Relaxed point defects in SiC (F-43m)

Each is one defect in a periodic cell, named by the atoms that it adds and removes. Nearby atoms may have rearranged, and its site needn't be the most stable one. Unless it was free, the lattice is the bulk crystal's, which may come from another functional.

One interstitial Li atom (C72LiSi72, charge +1), relaxed in r2SCAN:
145
Lattice="-8.7126 -6.5345 6.5345 -8.7126 -6.5345 -6.5345 8.7126 -6.5345 6.5345" pbc="T T T"
Si -8.721 -8.71 -4.344
Si -6.537 -6.526 -4.344
C -5.445 -9.802 -3.265
C -7.624 -7.623 -3.265
C -5.446 -5.443 -3.265
Si -13.06 -10.879 -2.181
Si -10.891 -8.713 -2.178
Si -6.535 -8.713 -2.178
Si -8.712 -6.534 -2.177
Si -4.357 -6.534 -2.18
C -14.15 -11.962 -1.081
C -9.798 -11.978 -1.089
C -11.978 -9.799 -1.088
C -7.624 -9.802 -1.091
C -3.265 -9.803 -1.092
C -9.804 -7.622 -1.092
C -5.445 -7.623 -1.092
C -3.271 -5.448 -1.089
Si -13.066 -13.066 0.003
Si -0.008 -13.061 0.008
Si -10.891 -10.892 -0.002
Si -6.537 -10.9 -0.012
Si -2.178 -10.889 0.001
Si -8.721 -8.715 -0.012
Si -4.348 -8.711 -0.012
Si 0 -8.711 0.001
Si -6.532 -6.526 -0.013
Si -2.178 -6.534 -0.002
Si -4.356 -4.354 -0.002
Si -0.004 -4.36 0.003
Si -2.19 -2.175 0.008
C -9.798 -14.158 1.091
C -14.15 -14.15 1.107
C -11.98 -11.98 1.089
C -7.622 -11.98 1.089
C -3.268 -11.98 1.089
C 1.09 -11.98 1.089
C -9.802 -9.801 1.089
C -5.437 -9.81 1.071
C -1.086 -9.802 1.087
C -7.632 -7.615 1.071
C -3.267 -7.624 1.089
C 1.089 -7.626 1.092
C -5.447 -5.445 1.089
C -1.089 -5.445 1.089
C -3.271 -3.268 1.091
C 1.081 -3.276 1.108
C -1.089 -1.09 1.089
Si -6.534 -8.712 2.091
Si -13.061 -15.25 2.19
Si -10.891 -13.071 2.177
Si -6.537 -13.081 2.17
Si -2.178 -13.068 2.18
Si -13.072 -10.891 2.178
Si -8.721 -10.899 2.17
Si -4.353 -10.894 2.175
Si 0 -10.889 2.18
Si -10.903 -8.716 2.17
Si -2.167 -8.71 2.17
Si 2.178 -8.712 2.182
Si -4.349 -6.527 2.17
Si 0.002 -6.534 2.178
Si -2.178 -4.354 2.177
Si 2.181 -4.365 2.19
C -5.445 -16.334 3.267
C -11.978 -14.157 3.27
C -7.624 -14.16 3.267
C -3.265 -14.161 3.266
C -9.802 -11.98 3.268
C -5.437 -11.999 3.259
C -1.086 -11.982 3.267
C -11.983 -9.803 3.266
C -7.627 -9.805 3.263
C -3.25 -9.81 3.259
C 1.089 -9.801 3.267
C -9.82 -7.616 3.258
C -5.442 -7.62 3.264
C -1.087 -7.622 3.266
C 3.267 -7.624 3.267
C -3.267 -5.446 3.268
C 1.09 -5.449 3.27
C -1.092 -3.269 3.27
Si -8.722 -17.413 4.359
Si -10.891 -15.247 4.356
Si -6.535 -15.247 4.356
Si -8.721 -13.081 4.353
Si -4.347 -13.081 4.359
Si -6.534 -10.978 4.356
Si -10.903 -10.899 4.353
Si -2.167 -10.899 4.359
Si 2.178 -10.887 4.356
Si -8.799 -8.713 4.356
Li -6.534 -8.713 4.356
Si -4.27 -8.712 4.357
Si 0.001 -8.713 4.356
Si 4.355 -8.713 4.356
Si -2.167 -6.527 4.353
Si 2.178 -6.538 4.356
Si -6.535 -6.448 4.356
Si 0.001 -4.357 4.355
Si 4.356 -4.357 4.358
C -7.624 -16.334 5.446
C -9.804 -14.161 5.446
C -5.445 -14.16 5.445
C -3.267 -11.98 5.444
C 1.09 -11.977 5.442
C -5.442 -9.805 5.449
C -1.087 -9.803 5.446
C 3.267 -9.802 5.445
C -7.627 -7.62 5.449
C 1.089 -7.624 5.445
C 5.443 -7.623 5.446
C 3.267 -5.449 5.443
C -7.632 -11.998 5.453
C -9.82 -9.81 5.453
C -3.249 -7.615 5.454
Si -6.537 -17.413 6.543
Si -4.357 -15.249 6.535
Si -6.532 -13.08 6.543
Si -2.178 -13.071 6.536
Si -4.349 -10.899 6.542
Si 0.002 -10.891 6.535
Si -2.166 -8.716 6.543
Si 2.178 -8.713 6.531
Si 0 -6.537 6.532
Si 4.354 -6.535 6.535
Si -6.535 -8.713 6.621
C -5.446 -16.334 7.627
C -3.271 -14.158 7.621
C -5.447 -11.98 7.623
C -1.089 -11.98 7.624
C -3.267 -9.801 7.623
C 1.089 -9.8 7.621
C 3.267 -7.627 7.62
Si -4.356 -13.071 8.714
Si -0.004 -13.066 8.709
Si -2.178 -10.892 8.715
Si 2.181 -10.879 8.704
Si 0.001 -8.714 8.712
Si 4.356 -8.712 8.712
C -3.271 -11.978 9.802
C 1.08 -11.962 9.794
C -1.092 -9.799 9.8
Si -2.19 -13.062 10.893
C -1.089 -11.98 11.979
